Relaxed structures: V3Mo4

Films of V3Mo4 with (100) faces were cut to different thicknesses. Each has the bulk's composition, and bare surfaces. The in-plane lattice was held at the bulk's, and all atoms relaxed.

The (100) surface of V3Mo4 (I4/mmm), 4.6 Å film, relaxed in r2SCAN:
21
Lattice="21.4944 0 0 0 3.0719 0 0 0 16.0503" pbc="T T F"
Mo 1.609 1.536 6.549
Mo 19.885 1.536 6.549
Mo 4.225 1.536 6.552
Mo 17.27 1.536 6.552
V 10.747 1.536 6.749
V 7.568 1.536 6.761
V 13.926 1.536 6.761
V 0 0 8.025
V 2.921 0 8.025
Mo 5.961 0 8.025
Mo 9.151 0 8.025
Mo 12.344 0 8.025
Mo 15.534 0 8.025
V 18.574 0 8.025
V 7.568 1.536 9.289
V 10.747 1.536 9.302
V 13.926 1.536 9.289
Mo 1.609 1.536 9.502
Mo 4.225 1.536 9.498
Mo 17.27 1.536 9.498
Mo 19.885 1.536 9.502

The (100) surface of V3Mo4 (I4/mmm), 4.6 Å film, relaxed in PBEsol:
21
Lattice="21.3618 0 0 0 3.0503 0 0 0 16.0503" pbc="T T F"
Mo 1.572 1.525 6.557
Mo 4.229 1.525 6.57
Mo 17.133 1.525 6.57
Mo 19.79 1.525 6.557
V 10.681 1.525 6.745
V 7.531 1.525 6.751
V 13.831 1.525 6.751
V 0 0 8.025
V 2.903 0 8.025
Mo 5.932 0 8.025
Mo 9.093 0 8.025
Mo 12.269 0 8.025
Mo 15.43 0 8.025
V 18.459 0 8.025
V 7.531 1.525 9.299
V 10.681 1.525 9.305
V 13.831 1.525 9.299
Mo 1.572 1.525 9.493
Mo 4.229 1.525 9.48
Mo 17.133 1.525 9.48
Mo 19.79 1.525 9.493

The (100) surface of V3Mo4 (I4/mmm), 6.1 Å film, relaxed in r2SCAN:
28
Lattice="21.4944 0 0 0 3.0719 0 0 0 17.5755" pbc="T T F"
V 10.747 1.536 6.254
V 7.39 1.536 6.443
V 14.104 1.536 6.443
Mo 1.242 1.536 6.78
Mo 3.871 1.536 6.781
Mo 17.623 1.536 6.781
Mo 20.253 1.536 6.78
Mo 9.191 0 7.554
Mo 12.304 0 7.554
Mo 6.028 0 7.839
Mo 15.467 0 7.839
V 2.925 0 8.368
V 18.57 0 8.368
V 0 0 8.507
V 10.747 1.536 9.069
V 7.823 1.536 9.208
V 13.672 1.536 9.208
Mo 4.72 1.536 9.736
Mo 16.775 1.536 9.736
Mo 1.556 1.536 10.021
Mo 19.938 1.536 10.021
Mo 6.876 0 10.795
Mo 9.506 0 10.795
Mo 11.989 0 10.795
Mo 14.618 0 10.795
V 3.357 0 11.132
V 18.137 0 11.132
V 0 0 11.321

The (100) surface of V3Mo4 (I4/mmm), 6.1 Å film, relaxed in PBEsol:
28
Lattice="21.3618 0 0 0 3.0503 0 0 0 17.5755" pbc="T T F"
V 10.681 1.525 6.261
V 7.346 1.525 6.453
V 14.016 1.525 6.453
Mo 1.241 1.525 6.798
Mo 3.862 1.525 6.802
Mo 17.5 1.525 6.802
Mo 20.121 1.525 6.798
Mo 9.132 0 7.559
Mo 12.23 0 7.559
Mo 5.985 0 7.846
Mo 15.377 0 7.846
V 2.9 0 8.378
V 18.461 0 8.378
V 0 0 8.524
V 10.681 1.525 9.051
V 7.78 1.525 9.197
V 13.581 1.525 9.197
Mo 4.696 1.525 9.729
Mo 16.666 1.525 9.729
Mo 1.549 1.525 10.016
Mo 19.813 1.525 10.016
Mo 6.819 0 10.773
Mo 9.44 0 10.777
Mo 11.922 0 10.777
Mo 14.542 0 10.773
V 3.335 0 11.123
V 18.026 0 11.123
V 0 0 11.314

The (100) surface of V3Mo4 (I4/mmm), 7.6 Å film, relaxed in r2SCAN:
35
Lattice="21.4944 0 0 0 3.0719 0 0 0 19.1007" pbc="T T F"
Mo 4.231 1.536 6.505
Mo 17.264 1.536 6.505
Mo 1.743 1.536 6.564
Mo 19.752 1.536 6.564
V 7.614 1.536 6.711
V 10.747 1.536 6.724
V 13.881 1.536 6.711
Mo 6.106 0 7.949
Mo 15.389 0 7.949
V 0 0 7.952
Mo 9.194 0 8
Mo 12.3 0 8
V 3.023 0 8.085
V 18.471 0 8.085
Mo 1.477 1.536 9.55
Mo 4.611 1.536 9.55
V 7.679 1.536 9.55
V 10.747 1.536 9.55
V 13.815 1.536 9.55
Mo 16.884 1.536 9.55
Mo 20.018 1.536 9.55
V 3.023 0 11.016
V 18.471 0 11.016
V 0 0 11.149
Mo 9.194 0 11.101
Mo 12.3 0 11.101
Mo 6.106 0 11.152
Mo 15.389 0 11.152
V 7.614 1.536 12.389
V 10.747 1.536 12.377
V 13.881 1.536 12.389
Mo 1.743 1.536 12.537
Mo 19.752 1.536 12.537
Mo 4.231 1.536 12.595
Mo 17.264 1.536 12.595

The (100) surface of V3Mo4 (I4/mmm), 7.6 Å film, relaxed in PBEsol:
35
Lattice="21.3618 0 0 0 3.0503 0 0 0 19.1007" pbc="T T F"
Mo 4.217 1.525 6.533
Mo 17.145 1.525 6.533
Mo 1.71 1.525 6.584
Mo 19.652 1.525 6.584
V 7.568 1.525 6.722
V 10.681 1.525 6.74
V 13.794 1.525 6.722
V 0 0 7.953
Mo 6.066 0 7.957
Mo 9.137 0 8.012
Mo 12.225 0 8.012
Mo 15.295 0 7.957
V 3.001 0 8.093
V 18.361 0 8.093
Mo 1.466 1.525 9.55
Mo 4.578 1.525 9.55
V 7.632 1.525 9.55
V 10.681 1.525 9.55
V 13.73 1.525 9.55
Mo 16.784 1.525 9.55
Mo 19.896 1.525 9.55
V 3.001 0 11.008
V 18.361 0 11.008
V 0 0 11.147
Mo 6.066 0 11.143
Mo 9.137 0 11.089
Mo 12.225 0 11.089
Mo 15.295 0 11.143
V 7.568 1.525 12.379
V 10.681 1.525 12.361
V 13.794 1.525 12.379
Mo 1.71 1.525 12.517
Mo 19.652 1.525 12.517
Mo 4.217 1.525 12.568
Mo 17.145 1.525 12.568
